Relaxed point defects in Hf5N2 (C2/c)

Each is one defect in a periodic cell, named by the atoms that it adds and removes. Nearby atoms may have rearranged, and its site needn't be the most stable one. Unless it was free, the lattice is the bulk crystal's, which may come from another functional.

One interstitial O atom (Hf50N20O), relaxed in r2SCAN with the lattice free:
71
Lattice="-8.6195 2.7576 5.8932 7.0917 8.2746 0.001 -12.6533 -0.0014 -5.895" pbc="T T T"
N -8.009 4.128 -4.735
Hf -13.043 0.479 -4.434
N -10.981 1.357 -4.138
Hf -8.984 2.327 -3.795
Hf -8.995 7.855 -3.786
Hf -11.918 3.168 -3.191
Hf -4.819 5.924 -3.19
Hf -14.923 2.325 -2.751
Hf -7.845 5.103 -2.734
Hf -0.737 7.85 -2.739
Hf -3.67 3.168 -2.123
Hf -10.776 5.935 -2.13
Hf -3.672 8.678 -2.141
N -8.768 1.378 -1.8
N -15.835 4.13 -1.778
N -1.682 4.145 -1.798
N -8.778 6.901 -1.794
Hf -6.71 2.253 -1.496
Hf -13.795 4.998 -1.484
Hf 0.377 5.009 -1.493
Hf -6.712 7.777 -1.493
N -4.653 1.365 -1.193
N -11.714 4.138 -1.209
N -4.652 6.894 -1.186
N -11.744 9.672 -1.188
Hf -2.662 0.419 -0.841
Hf -9.747 3.164 -0.847
Hf -16.853 5.921 -0.838
Hf -2.664 5.924 -0.839
Hf -9.755 8.675 -0.839
Hf -12.652 2.325 -0.238
Hf -5.584 5.096 -0.24
Hf -12.672 7.87 -0.249
Hf 1.501 7.858 -0.237
Hf -15.671 3.157 0.244
Hf -1.518 3.154 0.194
Hf -8.593 5.93 0.206
Hf -15.704 8.682 0.196
Hf -1.51 8.673 0.204
O -13.678 4.158 0.63
Hf -4.435 2.338 0.808
Hf -11.536 5.07 0.821
Hf 2.655 5.092 0.812
Hf -4.44 7.845 0.807
Hf -11.531 10.602 0.809
N -2.448 1.356 1.146
N -9.541 9.638 1.138
N -9.537 4.13 1.151
N -2.443 6.875 1.158
Hf -7.468 3.251 1.455
Hf -14.587 6.01 1.461
Hf -0.377 6.01 1.457
Hf -7.491 8.745 1.468
N -5.407 4.119 1.764
N -12.522 6.857 1.753
N 1.672 6.879 1.765
N -5.415 9.653 1.758
Hf -10.492 2.328 2.106
Hf -3.415 5.09 2.116
Hf -10.523 7.844 2.094
Hf -13.464 3.195 2.656
Hf -6.336 5.922 2.709
Hf 0.742 8.694 2.703
Hf -9.37 5.096 3.148
Hf -2.273 7.843 3.163
Hf -5.204 8.677 3.749
Hf -5.194 3.168 3.758
N -3.213 9.661 4.092
Hf -1.155 10.534 4.4
N -6.184 6.898 4.713
Hf -7.114 5.097 5.66
